Relaxed structures: P63/mcm Sc5Si3(10-10) on P63mc ZnO(11-20)

2 cells of Sc5Si3(10-10) on 3 of ZnO(11-20), with [0001] along [1-100]; the film is strained by −1.0% and −3.9% in the plane and +1.0% along its normal. The learned potential PET-MAD placed the film on the substrate, for up to three pairs of terminations. DFT then relaxed up to 6 Å on each side of the interface, with the rest of the substrate held and the rest of the film rigid, and the same atoms of each slab alone.

The interface (84 O, 40 Sc, 24 Si and 84 Zn atoms), relaxed in r2SCAN+rVV10:
232
Lattice="0 5.5981 0 -15.6056 0 0 0 0 48" pbc="T T F"
O -12.363 0.98 6.568
O -7.161 0.98 6.568
O -1.959 0.98 6.568
O -14.964 4.628 6.571
O -9.762 4.628 6.571
O -4.56 4.628 6.571
Zn -10.541 0.711 6.814
Zn -5.339 0.711 6.814
Zn -0.137 0.711 6.814
Zn -13.14 4.895 6.816
Zn -7.938 4.895 6.816
Zn -2.737 4.895 6.816
Zn -13.005 1.911 8.139
Zn -7.803 1.911 8.139
Zn -2.601 1.911 8.139
Zn -10.404 3.692 8.138
Zn -5.202 3.692 8.138
Zn 0 3.692 8.138
O -14.975 1.843 8.19
O -9.773 1.843 8.19
O -4.571 1.843 8.19
O -12.373 3.761 8.189
O -7.171 3.761 8.189
O -1.97 3.761 8.189
O -12.387 0.95 9.787
Zn -10.413 0.916 9.82
O -7.186 0.95 9.787
Zn -5.211 0.916 9.82
O -1.984 0.95 9.787
Zn -0.009 0.916 9.82
O -14.988 4.651 9.787
Zn -13.013 4.683 9.822
O -9.786 4.651 9.787
Zn -7.811 4.683 9.822
O -4.584 4.651 9.787
Zn -2.61 4.683 9.822
O -14.978 1.866 11.409
Zn -13.003 1.866 11.409
O -9.776 1.866 11.409
Zn -7.801 1.866 11.409
O -4.574 1.866 11.409
Zn -2.599 1.866 11.409
Zn -15.604 3.732 11.409
O -12.377 3.732 11.409
Zn -10.402 3.732 11.409
O -7.175 3.732 11.409
Zn -5.2 3.732 11.409
O -1.974 3.732 11.409
Zn -15.604 0.933 13.025
O -12.377 0.933 13.025
Zn -10.402 0.933 13.025
O -7.175 0.933 13.025
Zn -5.2 0.933 13.025
O -1.974 0.933 13.025
O -14.978 4.665 13.025
Zn -13.003 4.665 13.025
O -9.776 4.665 13.025
Zn -7.801 4.665 13.025
O -4.574 4.665 13.025
Zn -2.599 4.665 13.025
O -14.978 1.866 14.641
Zn -13.003 1.866 14.641
O -9.776 1.866 14.641
Zn -7.801 1.866 14.641
O -4.574 1.866 14.641
Zn -2.599 1.866 14.641
Zn -15.604 3.732 14.641
O -12.377 3.732 14.641
Zn -10.402 3.732 14.641
O -7.175 3.732 14.641
Zn -5.2 3.732 14.641
O -1.974 3.732 14.641
Zn -15.604 0.933 16.257
O -12.377 0.933 16.257
Zn -10.402 0.933 16.257
O -7.175 0.933 16.257
Zn -5.2 0.933 16.257
O -1.974 0.933 16.257
O -14.978 4.665 16.257
Zn -13.003 4.665 16.257
O -9.776 4.665 16.257
Zn -7.801 4.665 16.257
O -4.574 4.665 16.257
Zn -2.599 4.665 16.257
O -14.978 1.866 17.873
Zn -13.003 1.866 17.873
O -9.776 1.866 17.873
Zn -7.801 1.866 17.873
O -4.574 1.866 17.873
Zn -2.599 1.866 17.873
Zn -15.604 3.732 17.873
O -12.377 3.732 17.873
Zn -10.402 3.732 17.873
O -7.175 3.732 17.873
Zn -5.2 3.732 17.873
O -1.974 3.732 17.873
Zn -15.604 0.933 19.489
O -12.377 0.933 19.489
Zn -10.402 0.933 19.489
O -7.175 0.933 19.489
Zn -5.2 0.933 19.489
O -1.974 0.933 19.489
O -14.978 4.665 19.489
Zn -13.003 4.665 19.489
O -9.776 4.665 19.489
Zn -7.801 4.665 19.489
O -4.574 4.665 19.489
Zn -2.599 4.665 19.489
O -14.978 1.866 21.105
Zn -13.003 1.866 21.105
O -9.776 1.866 21.105
Zn -7.801 1.866 21.105
O -4.574 1.866 21.105
Zn -2.599 1.866 21.105
Zn -15.604 3.732 21.105
O -12.377 3.732 21.105
Zn -10.402 3.732 21.105
O -7.175 3.732 21.105
Zn -5.2 3.732 21.105
O -1.974 3.732 21.105
O -12.359 0.917 22.695
Zn -10.4 0.935 22.696
O -7.163 0.895 22.685
Zn -5.183 0.9 22.706
O -2.018 0.906 22.707
Zn -0.05 0.903 22.669
Zn -7.815 4.642 22.719
O -4.59 4.626 22.741
Zn -2.612 4.636 22.728
O -14.967 4.661 22.712
Zn -12.993 4.652 22.743
O -9.793 4.663 22.767
O -15.02 1.883 24.237
Zn -13.081 1.889 24.238
Zn -7.736 1.789 24.306
O -9.724 1.895 24.329
O -7.232 3.687 24.328
Zn -5.255 3.651 24.298
O -2.027 3.669 24.34
Zn -0.055 3.727 24.306
O -4.626 1.784 24.385
Zn -2.629 1.793 24.381
O -12.313 3.706 24.367
Zn -10.34 3.762 24.433
Zn -10.486 0.912 25.742
O -12.414 0.898 25.786
Zn -0.095 0.929 25.813
O -14.89 4.691 25.822
O -7.159 0.788 25.914
O -2.006 0.793 25.887
Zn -5.114 0.798 25.994
O -4.696 4.48 25.986
Zn -2.677 4.544 25.956
Zn -12.949 4.595 25.976
Zn -7.71 4.496 26.096
O -9.721 4.721 26.123
Zn -7.602 2.131 27.215
O -14.893 2.014 27.269
Zn -12.981 1.685 27.527
Zn -5.505 3.412 27.481
Zn -15.378 4.059 27.593
O -4.541 1.546 27.79
O -12.167 3.686 27.787
Zn -10.565 5.198 27.882
Zn -2.245 5.036 28.232
O -7.156 0.145 28.719
O -8.976 2.368 28.66
O -1.274 2.707 28.924
Sc -15.587 1.2 28.965
Sc -3.247 2.514 29.11
Sc -5.185 0.126 29.182
Sc -10.947 2.459 29.201
Sc -12.927 4.938 29.295
Sc -7.98 4.026 29.456
Sc -8.102 1.207 30.145
Sc -0.433 3.932 30.273
Si -5.726 2.842 30.437
Si -10.402 5.154 30.387
Si -2.623 0.075 30.499
Si -13.531 2.272 30.461
Si -14.299 5.568 31.705
Si -9.631 2.742 31.842
Si -6.507 5.19 31.829
Si -1.877 2.35 31.914
Sc -11.805 1.109 32.224
Sc -4.358 1.24 32.196
Sc -12.114 3.903 32.218
Sc -3.998 4.017 32.221
Sc -14.961 2.497 32.906
Sc -7.159 2.629 32.892
Sc -9.003 5.335 32.872
Sc -1.202 5.417 32.932
Si -12.813 2.578 34.547
Sc -9.966 2.567 34.546
Si -5.01 2.578 34.547
Sc -2.163 2.567 34.546
Sc -14.004 5.363 34.548
Si -11.158 5.362 34.547
Sc -6.202 5.363 34.548
Si -3.356 5.362 34.547
Sc -14.934 2.563 36.22
Sc -7.132 2.563 36.22
Sc -9.035 5.366 36.22
Sc -1.232 5.366 36.22
Sc -11.984 1.168 36.834
Sc -4.181 1.168 36.834
Sc -11.985 3.968 36.842
Sc -4.182 3.968 36.842
Si -9.612 2.567 37.221
Si -1.81 2.567 37.221
Si -14.357 5.366 37.221
Si -6.554 5.366 37.221
Si -13.501 2.563 38.779
Si -5.698 2.563 38.779
Si -10.47 5.366 38.779
Si -2.667 5.366 38.779
Sc -8.085 1.166 39.12
Sc -0.282 1.166 39.12
Sc -8.087 3.967 39.117
Sc -0.284 3.967 39.117
Sc -11.02 2.567 39.692
Sc -3.217 2.567 39.692
Sc -12.951 5.364 39.693
Sc -5.149 5.364 39.693
Si -9.058 2.566 41.351
Si -1.255 2.566 41.351
Si -14.916 5.362 41.351
Si -7.114 5.362 41.351
Sc -14.174 2.572 41.453
Sc -6.371 2.572 41.453
Sc -9.799 5.37 41.455
Sc -1.996 5.37 41.455

The strained slab of P63/mcm Sc5Si3(10-10) alone (40 Sc and 24 Si atoms), relaxed in r2SCAN+rVV10:
64
Lattice="0 5.5981 0 -15.6056 0 0 0 0 25.6" pbc="T T F"
Sc -10.934 2.53 6.812
Sc -3.131 2.529 6.812
Sc -13.054 5.327 6.812
Sc -5.251 5.326 6.812
Sc -8.095 1.128 7.314
Sc -0.292 1.128 7.317
Sc -8.091 3.927 7.331
Sc -0.289 3.927 7.328
Si -13.487 2.526 7.513
Si -5.684 2.524 7.514
Si -10.501 5.329 7.515
Si -2.699 5.327 7.514
Si -9.606 2.525 9.197
Si -1.804 2.527 9.197
Si -14.382 5.33 9.197
Si -6.579 5.332 9.197
Sc -11.994 1.129 9.545
Sc -4.189 1.129 9.546
Sc -11.995 3.928 9.537
Sc -4.193 3.928 9.536
Sc -14.931 2.527 10.185
Sc -7.129 2.527 10.185
Sc -9.056 5.328 10.187
Sc -1.254 5.327 10.187
Si -12.822 2.538 11.866
Sc -9.976 2.527 11.865
Si -5.019 2.538 11.866
Sc -2.173 2.527 11.865
Sc -14.014 5.323 11.867
Si -11.168 5.322 11.867
Sc -6.211 5.323 11.867
Si -3.365 5.322 11.867
Sc -14.944 2.523 13.539
Sc -7.141 2.523 13.539
Sc -9.044 5.326 13.539
Sc -1.241 5.326 13.539
Sc -11.993 1.128 14.153
Sc -4.191 1.128 14.153
Sc -11.994 3.928 14.161
Sc -4.191 3.928 14.161
Si -9.622 2.527 14.54
Si -1.819 2.527 14.54
Si -14.366 5.326 14.541
Si -6.563 5.326 14.541
Si -13.511 2.523 16.098
Si -5.708 2.523 16.098
Si -10.479 5.326 16.099
Si -2.676 5.326 16.099
Sc -8.094 1.126 16.439
Sc -0.291 1.126 16.439
Sc -8.096 3.927 16.436
Sc -0.293 3.927 16.436
Sc -11.029 2.527 17.012
Sc -3.227 2.527 17.012
Sc -12.961 5.324 17.012
Sc -5.158 5.324 17.012
Si -9.067 2.526 18.67
Si -1.264 2.526 18.67
Si -14.926 5.322 18.671
Si -7.123 5.322 18.671
Sc -14.184 2.533 18.772
Sc -6.381 2.533 18.772
Sc -9.809 5.33 18.774
Sc -2.006 5.33 18.774

The interface (84 O, 40 Sc, 24 Si and 84 Zn atoms), relaxed in r2SCAN+rVV10:
232
Lattice="0 5.5981 0 -15.6056 0 0 0 0 50.4" pbc="T T F"
O -12.363 0.98 7.62
O -7.161 0.98 7.62
O -1.959 0.98 7.62
O -14.964 4.628 7.623
O -9.762 4.628 7.623
O -4.56 4.628 7.623
Zn -10.541 0.711 7.866
Zn -5.339 0.711 7.866
Zn -0.137 0.711 7.866
Zn -13.14 4.895 7.868
Zn -7.938 4.895 7.868
Zn -2.737 4.895 7.868
O -14.975 1.843 9.242
O -9.773 1.843 9.242
O -4.571 1.843 9.242
Zn -13.005 1.911 9.191
Zn -7.803 1.911 9.191
Zn -2.601 1.911 9.191
Zn -10.404 3.692 9.189
Zn -5.202 3.692 9.189
Zn 0 3.692 9.189
O -12.373 3.761 9.241
O -7.171 3.761 9.241
O -1.97 3.761 9.241
O -12.387 0.95 10.838
O -7.186 0.95 10.838
O -1.984 0.95 10.838
O -14.988 4.651 10.839
O -9.786 4.651 10.839
O -4.584 4.651 10.839
Zn -10.413 0.916 10.872
Zn -5.211 0.916 10.872
Zn -0.009 0.916 10.872
Zn -13.013 4.683 10.874
Zn -7.811 4.683 10.874
Zn -2.61 4.683 10.874
O -14.978 1.866 12.461
Zn -13.003 1.866 12.461
O -9.776 1.866 12.461
Zn -7.801 1.866 12.461
O -4.574 1.866 12.461
Zn -2.599 1.866 12.461
Zn -15.604 3.732 12.461
O -12.377 3.732 12.461
Zn -10.402 3.732 12.461
O -7.175 3.732 12.461
Zn -5.2 3.732 12.461
O -1.974 3.732 12.461
Zn -15.604 0.933 14.077
O -12.377 0.933 14.077
Zn -10.402 0.933 14.077
O -7.175 0.933 14.077
Zn -5.2 0.933 14.077
O -1.974 0.933 14.077
O -14.978 4.665 14.077
Zn -13.003 4.665 14.077
O -9.776 4.665 14.077
Zn -7.801 4.665 14.077
O -4.574 4.665 14.077
Zn -2.599 4.665 14.077
O -14.978 1.866 15.693
Zn -13.003 1.866 15.693
O -9.776 1.866 15.693
Zn -7.801 1.866 15.693
O -4.574 1.866 15.693
Zn -2.599 1.866 15.693
Zn -15.604 3.732 15.693
O -12.377 3.732 15.693
Zn -10.402 3.732 15.693
O -7.175 3.732 15.693
Zn -5.2 3.732 15.693
O -1.974 3.732 15.693
Zn -15.604 0.933 17.309
O -12.377 0.933 17.309
Zn -10.402 0.933 17.309
O -7.175 0.933 17.309
Zn -5.2 0.933 17.309
O -1.974 0.933 17.309
O -14.978 4.665 17.309
Zn -13.003 4.665 17.309
O -9.776 4.665 17.309
Zn -7.801 4.665 17.309
O -4.574 4.665 17.309
Zn -2.599 4.665 17.309
O -14.978 1.866 18.925
Zn -13.003 1.866 18.925
O -9.776 1.866 18.925
Zn -7.801 1.866 18.925
O -4.574 1.866 18.925
Zn -2.599 1.866 18.925
Zn -15.604 3.732 18.925
O -12.377 3.732 18.925
Zn -10.402 3.732 18.925
O -7.175 3.732 18.925
Zn -5.2 3.732 18.925
O -1.974 3.732 18.925
Zn -15.604 0.933 20.541
O -12.377 0.933 20.541
Zn -10.402 0.933 20.541
O -7.175 0.933 20.541
Zn -5.2 0.933 20.541
O -1.974 0.933 20.541
O -14.978 4.665 20.541
Zn -13.003 4.665 20.541
O -9.776 4.665 20.541
Zn -7.801 4.665 20.541
O -4.574 4.665 20.541
Zn -2.599 4.665 20.541
O -14.978 1.866 22.157
Zn -13.003 1.866 22.157
O -9.776 1.866 22.157
Zn -7.801 1.866 22.157
O -4.574 1.866 22.157
Zn -2.599 1.866 22.157
Zn -15.604 3.732 22.157
O -12.377 3.732 22.157
Zn -10.402 3.732 22.157
O -7.175 3.732 22.157
Zn -5.2 3.732 22.157
O -1.974 3.732 22.157
O -12.384 0.879 23.746
Zn -10.424 0.927 23.717
O -4.581 4.718 23.746
Zn -2.621 4.67 23.717
O -1.99 0.927 23.791
Zn -0.005 0.895 23.766
O -7.184 0.98 23.81
Zn -5.209 0.981 23.776
O -14.986 4.618 23.81
Zn -13.012 4.617 23.776
O -9.793 4.67 23.792
Zn -7.808 4.702 23.767
O -9.756 1.895 25.345
O -4.569 2.008 25.345
O -12.372 3.589 25.345
O -1.953 3.702 25.345
Zn -13.088 1.749 25.358
O -15.036 1.752 25.424
Zn -2.596 1.863 25.403
Zn -7.777 1.959 25.412
Zn -15.58 3.638 25.412
Zn -10.399 3.734 25.402
O -7.233 3.845 25.424
Zn -5.285 3.848 25.358
Zn -10.463 0.784 26.665
Zn -2.661 4.812 26.665
O -12.354 0.637 26.837
O -4.552 4.959 26.837
Zn -5.31 1.191 26.949
Zn -13.113 4.406 26.948
O -1.922 0.939 27.063
O -7.276 1.102 27.129
O -15.079 4.494 27.129
O -9.725 4.657 27.063
Zn -15.489 0.896 27.298
Zn -7.686 4.7 27.297
Zn -13.214 1.265 28.519
O -4.719 2.354 28.476
Zn -7.199 2.513 28.533
Zn -15 3.083 28.533
O -12.524 3.241 28.475
Zn -5.412 4.33 28.519
Zn -3.038 1.169 28.616
Zn -10.843 4.424 28.615
O -2.411 2.677 29.796
O -10.215 2.915 29.794
O -0.459 0.098 30.104
O -8.262 5.498 30.103
Si -11.842 0.151 30.454
Sc -4.407 2.641 30.523
Sc -12.21 2.954 30.523
Si -4.039 5.443 30.454
Sc -9.387 1.395 30.763
Sc -1.584 4.199 30.762
Si -7.027 2.71 30.905
Si -14.829 2.884 30.905
Sc -1.58 1.394 31.105
Sc -9.382 4.2 31.101
Sc -14.462 0.057 31.307
Sc -6.659 5.537 31.307
Sc -11.517 0.026 33.197
Si -10.47 2.766 33.225
Si -2.666 2.833 33.226
Sc -3.714 5.569 33.197
Si -8.713 0.073 33.327
Si -0.911 5.516 33.328
Sc -15.414 2.796 33.362
Sc -7.612 2.798 33.362
Sc -14.459 0.002 35.013
Sc -12.498 2.784 34.974
Sc -4.695 2.811 34.974
Sc -6.656 5.592 35.014
Sc -1.799 1.398 35.542
Sc -9.604 4.196 35.548
Sc -9.608 1.397 35.584
Sc -1.807 4.196 35.591
Si -11.954 0.002 35.98
Si -4.151 0.002 35.98
Si -15.012 2.795 35.975
Si -7.209 2.795 35.975
Si -8.051 0.001 37.451
Si -0.248 0.001 37.451
Si -11.111 2.791 37.454
Si -3.308 2.791 37.454
Sc -13.486 1.399 37.869
Sc -5.683 1.399 37.869
Sc -13.484 4.197 37.865
Sc -5.681 4.197 37.865
Sc -8.636 2.797 38.467
Sc -0.833 2.797 38.467
Sc -10.527 5.593 38.467
Sc -2.724 5.593 38.467
Si -14.361 2.799 40.139
Sc -11.457 2.793 40.139
Si -6.558 2.799 40.139
Sc -3.655 2.793 40.139
Sc -15.512 5.597 40.14
Si -12.61 5.594 40.138
Sc -7.709 5.597 40.14
Si -4.807 5.594 40.138
Sc -8.645 2.795 41.961
Sc -0.842 2.795 41.961
Sc -10.519 5.593 41.957
Sc -2.716 5.593 41.957
Sc -13.483 1.395 42.372
Sc -5.681 1.395 42.372
Sc -13.484 4.197 42.376
Sc -5.681 4.197 42.376
Si -11.214 2.797 42.819
Si -3.411 2.797 42.819
Si -7.951 5.597 42.821
Si -0.148 5.597 42.821

The strained slab of P63/mcm Sc5Si3(10-10) alone (40 Sc and 24 Si atoms), relaxed in r2SCAN+rVV10:
64
Lattice="0 5.5981 0 -15.6056 0 0 0 0 25.6" pbc="T T F"
Si -15.103 2.79 6.686
Si -7.3 2.783 6.689
Si -11.819 5.593 6.686
Si -4.018 5.59 6.69
Sc -9.567 1.396 7.15
Sc -1.762 1.395 7.133
Sc -9.555 4.194 7.112
Sc -1.752 4.196 7.133
Sc -12.517 2.8 7.554
Sc -4.717 2.798 7.562
Sc -14.405 5.596 7.562
Sc -6.603 5.596 7.563
Sc -15.307 2.796 9.358
Si -10.418 2.811 9.364
Sc -7.508 2.795 9.359
Si -2.613 2.797 9.365
Sc -11.617 5.594 9.36
Si -8.707 5.58 9.364
Sc -3.812 5.595 9.361
Si -0.902 5.595 9.366
Sc -12.504 2.797 11.036
Sc -4.701 2.795 11.031
Sc -14.425 5.595 11.04
Sc -6.619 5.593 11.031
Sc -9.562 1.395 11.62
Sc -1.758 1.396 11.63
Sc -9.565 4.195 11.64
Sc -1.76 4.195 11.632
Si -11.934 0.001 12.069
Si -4.132 0.001 12.069
Si -14.993 2.794 12.064
Si -7.19 2.794 12.064
Si -8.031 0 13.54
Si -0.229 0 13.54
Si -11.092 2.79 13.543
Si -3.289 2.79 13.543
Sc -13.466 1.398 13.958
Sc -5.663 1.398 13.958
Sc -13.464 4.197 13.954
Sc -5.662 4.197 13.954
Sc -8.617 2.796 14.556
Sc -0.814 2.796 14.556
Sc -10.508 5.593 14.556
Sc -2.705 5.593 14.556
Si -14.341 2.798 16.228
Sc -11.438 2.792 16.228
Si -6.538 2.798 16.228
Sc -3.635 2.792 16.228
Sc -15.492 5.596 16.229
Si -12.591 5.593 16.227
Sc -7.69 5.596 16.229
Si -4.788 5.593 16.227
Sc -10.5 5.593 18.046
Sc -2.697 5.593 18.046
Sc -8.626 2.794 18.05
Sc -0.823 2.794 18.05
Sc -13.464 1.394 18.461
Sc -5.661 1.394 18.461
Sc -13.464 4.196 18.465
Sc -5.662 4.196 18.465
Si -11.194 2.796 18.908
Si -3.392 2.796 18.908
Si -7.932 5.596 18.91
Si -0.129 5.596 18.91

The interface (84 O, 40 Sc, 24 Si and 84 Zn atoms), relaxed in r2SCAN+rVV10:
232
Lattice="0 5.5981 0 -15.6056 0 0 0 0 48" pbc="T T F"
O -12.363 0.98 6.603
O -7.161 0.98 6.603
O -1.959 0.98 6.603
O -14.964 4.628 6.606
O -9.762 4.628 6.606
O -4.56 4.628 6.606
Zn -10.541 0.711 6.849
Zn -5.339 0.711 6.849
Zn -0.137 0.711 6.849
Zn -13.14 4.895 6.851
Zn -7.938 4.895 6.851
Zn -2.737 4.895 6.851
O -14.975 1.843 8.225
O -9.773 1.843 8.225
O -4.571 1.843 8.225
Zn -13.005 1.911 8.174
Zn -7.803 1.911 8.174
Zn -2.601 1.911 8.174
Zn -10.404 3.692 8.172
Zn -5.202 3.692 8.172
Zn 0 3.692 8.172
O -12.373 3.761 8.224
O -7.171 3.761 8.224
O -1.97 3.761 8.224
O -12.387 0.95 9.821
O -7.186 0.95 9.821
O -1.984 0.95 9.821
O -14.988 4.651 9.822
O -9.786 4.651 9.822
O -4.584 4.651 9.822
Zn -10.413 0.916 9.855
Zn -5.211 0.916 9.855
Zn -0.009 0.916 9.855
Zn -13.013 4.683 9.857
Zn -7.811 4.683 9.857
Zn -2.61 4.683 9.857
O -14.978 1.866 11.444
Zn -13.003 1.866 11.444
O -9.776 1.866 11.444
Zn -7.801 1.866 11.444
O -4.574 1.866 11.444
Zn -2.599 1.866 11.444
Zn -15.604 3.732 11.444
O -12.377 3.732 11.444
Zn -10.402 3.732 11.444
O -7.175 3.732 11.444
Zn -5.2 3.732 11.444
O -1.974 3.732 11.444
Zn -15.604 0.933 13.06
O -12.377 0.933 13.06
Zn -10.402 0.933 13.06
O -7.175 0.933 13.06
Zn -5.2 0.933 13.06
O -1.974 0.933 13.06
O -14.978 4.665 13.06
Zn -13.003 4.665 13.06
O -9.776 4.665 13.06
Zn -7.801 4.665 13.06
O -4.574 4.665 13.06
Zn -2.599 4.665 13.06
O -14.978 1.866 14.676
Zn -13.003 1.866 14.676
O -9.776 1.866 14.676
Zn -7.801 1.866 14.676
O -4.574 1.866 14.676
Zn -2.599 1.866 14.676
Zn -15.604 3.732 14.676
O -12.377 3.732 14.676
Zn -10.402 3.732 14.676
O -7.175 3.732 14.676
Zn -5.2 3.732 14.676
O -1.974 3.732 14.676
Zn -15.604 0.933 16.292
O -12.377 0.933 16.292
Zn -10.402 0.933 16.292
O -7.175 0.933 16.292
Zn -5.2 0.933 16.292
O -1.974 0.933 16.292
O -14.978 4.665 16.292
Zn -13.003 4.665 16.292
O -9.776 4.665 16.292
Zn -7.801 4.665 16.292
O -4.574 4.665 16.292
Zn -2.599 4.665 16.292
O -14.978 1.866 17.908
Zn -13.003 1.866 17.908
O -9.776 1.866 17.908
Zn -7.801 1.866 17.908
O -4.574 1.866 17.908
Zn -2.599 1.866 17.908
Zn -15.604 3.732 17.908
O -12.377 3.732 17.908
Zn -10.402 3.732 17.908
O -7.175 3.732 17.908
Zn -5.2 3.732 17.908
O -1.974 3.732 17.908
Zn -15.604 0.933 19.524
O -12.377 0.933 19.524
Zn -10.402 0.933 19.524
O -7.175 0.933 19.524
Zn -5.2 0.933 19.524
O -1.974 0.933 19.524
O -14.978 4.665 19.524
Zn -13.003 4.665 19.524
O -9.776 4.665 19.524
Zn -7.801 4.665 19.524
O -4.574 4.665 19.524
Zn -2.599 4.665 19.524
O -14.978 1.866 21.14
Zn -13.003 1.866 21.14
O -9.776 1.866 21.14
Zn -7.801 1.866 21.14
O -4.574 1.866 21.14
Zn -2.599 1.866 21.14
Zn -15.604 3.732 21.14
O -12.377 3.732 21.14
Zn -10.402 3.732 21.14
O -7.175 3.732 21.14
Zn -5.2 3.732 21.14
O -1.974 3.732 21.14
Zn -5.229 0.905 22.719
O -1.944 0.905 22.731
Zn -7.855 4.688 22.717
O -4.583 4.653 22.74
Zn -2.614 4.671 22.698
Zn -15.571 0.93 22.762
O -7.201 0.946 22.765
O -12.405 0.983 22.827
Zn -10.434 0.974 22.758
O -14.94 4.666 22.751
Zn -12.966 4.685 22.763
O -9.824 4.697 22.772
Zn -5.312 3.626 24.239
O -1.899 3.63 24.201
O -4.587 1.801 24.348
Zn -2.622 1.825 24.316
Zn -7.877 1.914 24.33
Zn -15.546 3.711 24.339
O -14.934 1.845 24.411
O -9.847 1.934 24.383
Zn -10.404 3.825 24.442
O -7.266 3.785 24.367
Zn -12.956 1.919 24.484
O -12.387 3.812 24.453
Zn -2.635 4.594 25.68
O -4.558 4.525 25.797
Zn -5.225 0.75 25.917
O -1.902 0.789 25.869
Zn -15.491 0.904 25.995
O -7.178 1.045 25.951
Zn -10.488 1.077 26.029
O -14.991 4.615 26.014
Zn -7.842 4.78 25.989
Zn -13.001 4.738 26.059
O -9.819 4.817 26.06
O -12.476 1.065 26.235
O -2.197 3.446 27.201
Zn -4.921 3.293 27.283
O -4.274 1.497 27.441
O -6.802 3.917 27.425
Zn -7.737 2.069 27.504
O -9.791 2.177 27.492
Zn -0.279 3.902 27.607
Sc -2.32 1.517 27.667
O -0.015 1.876 27.765
O -12.462 3.903 27.756
Zn -10.446 4.137 27.821
Zn -12.636 1.794 28.159
Zn -3.154 4.255 28.776
Sc -13.604 4.557 29.283
Sc -6.364 4.609 29.27
Si -15.009 1.529 29.363
Sc -9.848 1.749 29.44
Si -0.942 5.114 29.557
Si -7.129 1.729 29.735
Si -8.996 4.66 29.714
Sc -12.958 1.789 31.07
Sc -5.039 1.942 31.197
Sc -10.984 4.626 31.289
Sc -3.092 4.758 31.343
Sc -0.271 3.252 31.571
Sc -8.037 3.237 31.808
Sc -8.067 0.428 31.896
Sc -0.145 0.48 31.916
Si -13.474 4.568 32.114
Si -5.642 4.658 32.121
Si -10.474 1.845 32.187
Si -2.59 1.911 32.186
Si -14.3 1.974 33.63
Si -6.489 1.876 33.677
Si -9.581 4.641 33.714
Si -1.736 4.629 33.691
Sc -11.988 0.456 34.044
Sc -4.122 0.483 34.05
Sc -11.918 3.251 34.122
Sc -4.133 3.281 34.1
Sc -8.981 1.862 34.704
Sc -1.179 1.862 34.704
Sc -14.884 4.66 34.703
Sc -7.081 4.66 34.703
Sc -13.952 1.861 36.376
Si -11.106 1.86 36.376
Sc -6.149 1.861 36.376
Si -3.303 1.86 36.376
Si -12.761 4.674 36.375
Sc -9.914 4.663 36.374
Si -4.958 4.674 36.375
Sc -2.111 4.663 36.374
Sc -9.002 1.864 38.039
Sc -1.199 1.864 38.039
Sc -14.864 4.663 38.039
Sc -7.061 4.663 38.039
Sc -11.935 0.467 38.672
Sc -4.132 0.467 38.672
Sc -11.931 3.265 38.666
Sc -4.128 3.265 38.666
Si -14.312 1.869 39.038
Si -6.51 1.869 39.038
Si -9.554 4.666 39.037
Si -1.751 4.666 39.037
Si -10.429 1.863 40.706
Si -2.627 1.863 40.706
Si -13.436 4.661 40.705
Si -5.633 4.661 40.705
Sc -8.031 0.467 40.88
Sc -0.228 0.467 40.88
Sc -8.035 3.266 40.883
Sc -0.232 3.266 40.883
Sc -12.994 1.871 41.418
Sc -5.191 1.871 41.418
Sc -10.873 4.666 41.418
Sc -3.07 4.666 41.418

The strained slab of P63/mcm Sc5Si3(10-10) alone (40 Sc and 24 Si atoms), relaxed in r2SCAN+rVV10:
64
Lattice="0 5.5981 0 -15.6056 0 0 0 0 25.6" pbc="T T F"
Sc -9.665 1.891 6.79
Sc -1.865 1.881 6.791
Sc -14.171 4.67 6.789
Sc -6.366 4.662 6.791
Si -14.826 1.882 6.912
Si -7.021 1.86 6.914
Si -9.013 4.692 6.915
Si -1.209 4.675 6.919
Sc -12.916 1.881 8.64
Sc -5.111 1.879 8.639
Sc -10.924 4.678 8.64
Sc -3.12 4.674 8.642
Sc -8.019 3.276 9.147
Sc -8.016 0.479 9.186
Sc -0.212 0.479 9.164
Sc -0.219 3.278 9.177
Si -10.417 1.884 9.447
Si -13.423 4.677 9.448
Si -5.62 4.668 9.448
Si -2.613 1.874 9.45
Si -14.3 1.875 11.057
Si -6.497 1.892 11.056
Si -9.54 4.667 11.056
Si -1.737 4.686 11.057
Sc -11.915 0.481 11.435
Sc -4.128 0.479 11.432
Sc -11.924 3.277 11.445
Sc -4.107 3.279 11.448
Sc -8.968 1.877 12.067
Sc -1.166 1.877 12.067
Sc -14.871 4.675 12.066
Sc -7.068 4.675 12.066
Sc -13.939 1.876 13.739
Si -11.093 1.874 13.739
Sc -6.136 1.876 13.739
Si -3.29 1.874 13.739
Si -12.748 4.688 13.738
Sc -9.901 4.678 13.737
Si -4.945 4.688 13.738
Sc -2.098 4.678 13.737
Sc -8.989 1.879 15.401
Sc -1.186 1.879 15.401
Sc -14.851 4.677 15.401
Sc -7.048 4.677 15.401
Sc -11.922 0.481 16.035
Sc -4.119 0.481 16.035
Sc -11.918 3.28 16.029
Sc -4.115 3.28 16.029
Si -14.299 1.883 16.401
Si -6.497 1.883 16.401
Si -9.541 4.681 16.4
Si -1.738 4.681 16.4
Si -10.416 1.878 18.068
Si -2.614 1.878 18.068
Si -13.423 4.675 18.068
Si -5.62 4.675 18.068
Sc -8.018 0.481 18.243
Sc -0.215 0.481 18.243
Sc -8.022 3.28 18.245
Sc -0.219 3.28 18.245
Sc -12.981 1.885 18.78
Sc -5.178 1.885 18.78
Sc -10.86 4.681 18.781
Sc -3.057 4.681 18.781
